Relaxed structures: P63/mmc NbSe2(0001) on Fm-3m ZrC(100)

12 cells of NbSe2(0001) on 11 of ZrC(100), with [11-20] along [01-2]; the film is strained by +1.6% and −4.0% in the plane and +0.9% along its normal. The learned potential PET-MAD placed the film on the substrate, for up to three pairs of terminations. DFT then relaxed up to 6 Å on each side of the interface, with the rest of the substrate held and the rest of the film rigid, and the same atoms of each slab alone.

The interface (55 C, 24 Nb, 48 Se and 55 Zr atoms), relaxed in r2SCAN+rVV10:
182
Lattice="3.3272 9.9815 0 -9.9815 6.6543 0 0 0 35.84" pbc="T T F"
C -1.665 1.66 7.015
C -4.992 4.987 7.015
C -1.665 4.987 7.015
C 1.662 4.988 7.015
C -8.319 8.315 7.015
C -4.992 8.315 7.015
C -1.665 8.315 7.015
C 1.662 8.315 7.015
C -4.992 11.642 7.015
C -1.665 11.642 7.015
C -4.992 14.969 7.015
Zr -3.33 3.326 7.091
Zr -0.003 3.326 7.091
Zr -6.657 6.654 7.091
Zr -3.33 6.654 7.091
Zr -0.003 6.654 7.091
Zr -6.657 9.981 7.091
Zr -3.33 9.981 7.091
Zr -0.003 9.981 7.091
Zr 3.324 9.981 7.091
Zr -6.657 13.308 7.091
Zr -3.33 13.308 7.091
C -3.33 3.325 9.346
C -0.003 3.325 9.346
C -6.657 6.653 9.346
C -3.33 6.652 9.346
C -0.003 6.652 9.346
C -6.657 9.98 9.346
C -3.33 9.98 9.346
C -0.003 9.98 9.346
C 3.324 9.98 9.346
C -6.657 13.307 9.346
C -3.33 13.307 9.346
Zr -1.665 1.665 9.384
Zr -4.992 4.992 9.384
Zr -1.665 4.992 9.384
Zr 1.662 4.992 9.384
Zr -8.319 8.319 9.384
Zr -4.992 8.319 9.384
Zr -1.665 8.319 9.384
Zr 1.662 8.319 9.384
Zr -4.992 11.646 9.384
Zr -1.665 11.646 9.384
Zr -4.992 14.973 9.384
Zr 0 0 11.704
C -1.664 1.664 11.704
Zr -3.327 3.327 11.704
Zr 0 3.327 11.704
C -4.991 4.991 11.704
C -1.664 4.991 11.704
C 1.664 4.991 11.704
Zr -6.654 6.654 11.704
Zr -3.327 6.654 11.704
Zr 0 6.654 11.704
C -8.318 8.318 11.704
C -4.991 8.318 11.704
C -1.664 8.318 11.704
C 1.664 8.318 11.704
Zr -6.654 9.982 11.704
Zr -3.327 9.982 11.704
Zr 0 9.982 11.704
C -4.991 11.645 11.704
C -1.664 11.645 11.704
Zr -6.654 13.309 11.704
Zr -3.327 13.309 11.704
C -4.991 14.972 11.704
C -6.655 9.975 14.044
C -3.327 9.985 14.04
Zr -4.987 11.644 14.049
Zr -1.664 1.663 14.065
C -3.323 3.334 14.081
C 0 3.323 14.074
Zr -4.994 4.993 14.064
Zr -1.665 4.994 14.062
C -6.661 6.646 14.071
C -3.329 6.657 14.066
C 0.001 6.657 14.073
Zr -8.319 8.311 14.061
Zr -4.996 8.317 14.051
Zr -1.665 8.32 14.055
Zr 1.663 8.317 14.065
C 0 9.987 14.067
C 3.322 9.974 14.086
Zr -8.315 11.645 14.056
Zr -1.662 11.649 14.056
C -6.653 13.304 14.067
C -3.322 13.311 14.068
Zr -4.991 14.97 14.067
C -1.666 1.669 16.325
C -4.979 5.007 16.329
C -1.633 5.015 16.33
C -8.313 8.297 16.322
C -4.995 8.32 16.316
C -1.688 8.346 16.321
C 1.626 8.301 16.333
C -8.289 11.616 16.321
C -4.986 11.625 16.311
C -1.667 11.66 16.315
C -5.008 14.941 16.329
Zr -3.317 3.343 16.404
Zr 0.009 3.313 16.39
Zr -6.671 6.649 16.414
Zr -3.354 6.673 16.392
Zr -0.007 6.66 16.403
Zr -6.651 9.966 16.371
Zr -3.333 9.986 16.368
Zr -0.013 10.006 16.396
Zr 3.32 9.971 16.417
Zr -6.625 13.285 16.4
Zr -3.305 13.3 16.401
Se -0.018 2.047 19.213
Se -6.649 9.525 19.215
Se -3.327 10.277 19.211
Se -0.031 11.084 19.23
Se -2.263 13.543 19.229
Se -2.297 4.374 19.307
Se 1.041 5.322 19.316
Se -7.696 6.184 19.259
Se -4.363 6.923 19.272
Se -1.06 7.726 19.346
Se 2.273 8.671 19.334
Se -5.596 12.799 19.251
Nb -9.62 6.804 20.921
Nb -6.275 7.612 20.903
Nb -2.99 8.404 20.943
Nb -8.516 9.993 20.939
Nb -5.166 10.839 20.917
Nb -1.897 11.616 20.937
Nb -4.092 14.157 20.917
Nb -1.881 2.432 20.965
Nb -4.166 4.944 20.958
Nb -0.817 5.76 21.015
Nb 0.348 9.231 20.968
Nb -7.435 13.328 20.97
Se -7.726 6.167 22.546
Se 0.011 2.006 22.647
Se -2.285 4.401 22.64
Se 1.102 5.29 22.643
Se -4.425 6.953 22.571
Se -1.104 7.785 22.611
Se 2.263 8.665 22.604
Se -6.637 9.493 22.607
Se -3.341 10.289 22.638
Se -5.545 12.79 22.597
Se -2.268 13.569 22.615
Se -0.029 11.113 22.652
Se -3.608 3.111 25.652
Se -0.28 3.943 25.652
Se -5.826 5.607 25.652
Se -2.499 6.439 25.652
Se 0.829 7.27 25.652
Se -8.044 8.102 25.652
Se -4.717 8.934 25.652
Se -1.389 9.766 25.652
Se 1.938 10.598 25.652
Se -6.935 11.429 25.652
Se -3.608 12.261 25.652
Se -5.826 14.757 25.652
Nb -1.734 2.564 27.314
Nb -3.952 5.059 27.314
Nb -0.625 5.891 27.314
Nb -9.498 6.723 27.314
Nb -6.17 7.554 27.314
Nb -2.843 8.386 27.314
Nb 0.484 9.218 27.314
Nb -8.389 10.05 27.314
Nb -5.061 10.882 27.314
Nb -1.734 11.713 27.314
Nb -7.28 13.377 27.314
Nb -3.952 14.209 27.314
Se -3.607 3.113 28.998
Se -0.28 3.944 28.998
Se -5.825 5.608 28.998
Se -2.498 6.44 28.998
Se 0.829 7.272 28.998
Se -8.043 8.103 28.998
Se -4.716 8.935 28.998
Se -1.389 9.767 28.998
Se 1.938 10.599 28.998
Se -6.934 11.431 28.998
Se -3.607 12.262 28.998
Se -5.825 14.758 28.998

The strained slab of P63/mmc NbSe2(0001) alone (24 Nb and 48 Se atoms), relaxed in r2SCAN+rVV10:
72
Lattice="3.3272 9.9815 0 -9.9815 6.6543 0 0 0 23.04" pbc="T T F"
Se -0.016 1.972 6.667
Se -2.235 4.469 6.664
Se 1.09 5.301 6.663
Se -7.782 6.131 6.664
Se -4.455 6.963 6.665
Se -1.126 7.796 6.663
Se 2.202 8.626 6.662
Se -6.672 9.458 6.666
Se -3.346 10.29 6.669
Se -0.019 11.121 6.669
Se -5.564 12.788 6.662
Se -2.236 13.62 6.664
Nb -4.113 5.018 8.35
Nb -0.788 5.851 8.35
Nb -9.661 6.678 8.349
Nb -6.336 7.509 8.35
Nb 0.329 9.171 8.35
Nb -5.229 10.849 8.35
Nb -7.443 13.334 8.35
Nb -4.116 14.166 8.35
Nb -1.895 2.525 8.35
Nb -3.002 8.338 8.35
Nb -8.548 10.014 8.35
Nb -1.9 11.678 8.35
Se -0.019 1.973 10.015
Se -2.238 4.47 10.018
Se 1.088 5.302 10.019
Se -7.785 6.132 10.018
Se -4.458 6.964 10.017
Se -1.128 7.797 10.018
Se 2.2 8.627 10.02
Se -6.674 9.459 10.016
Se -3.349 10.29 10.013
Se -0.022 11.122 10.013
Se -5.566 12.789 10.02
Se -2.238 13.621 10.018
Se -3.68 3.045 12.991
Se -0.353 3.877 12.991
Se -5.898 5.54 12.991
Se -2.571 6.372 12.991
Se 0.756 7.204 12.991
Se -8.116 8.036 12.991
Se -4.789 8.867 12.991
Se -1.462 9.699 12.991
Se 1.865 10.531 12.991
Se -7.007 11.363 12.991
Se -3.68 12.195 12.991
Se -5.898 14.69 12.991
Nb -1.807 2.497 14.653
Nb -4.025 4.993 14.653
Nb -0.698 5.824 14.653
Nb -9.57 6.656 14.653
Nb -6.243 7.488 14.653
Nb -2.916 8.32 14.653
Nb 0.411 9.152 14.653
Nb -8.461 9.983 14.653
Nb -5.134 10.815 14.653
Nb -1.807 11.647 14.653
Nb -7.352 13.31 14.653
Nb -4.025 14.142 14.653
Se -3.679 3.046 16.337
Se -0.352 3.878 16.337
Se -5.897 5.542 16.337
Se -2.57 6.373 16.337
Se 0.757 7.205 16.337
Se -8.116 8.037 16.337
Se -4.788 8.869 16.337
Se -1.461 9.7 16.337
Se 1.866 10.532 16.337
Se -7.007 11.364 16.337
Se -3.679 12.196 16.337
Se -5.897 14.691 16.337
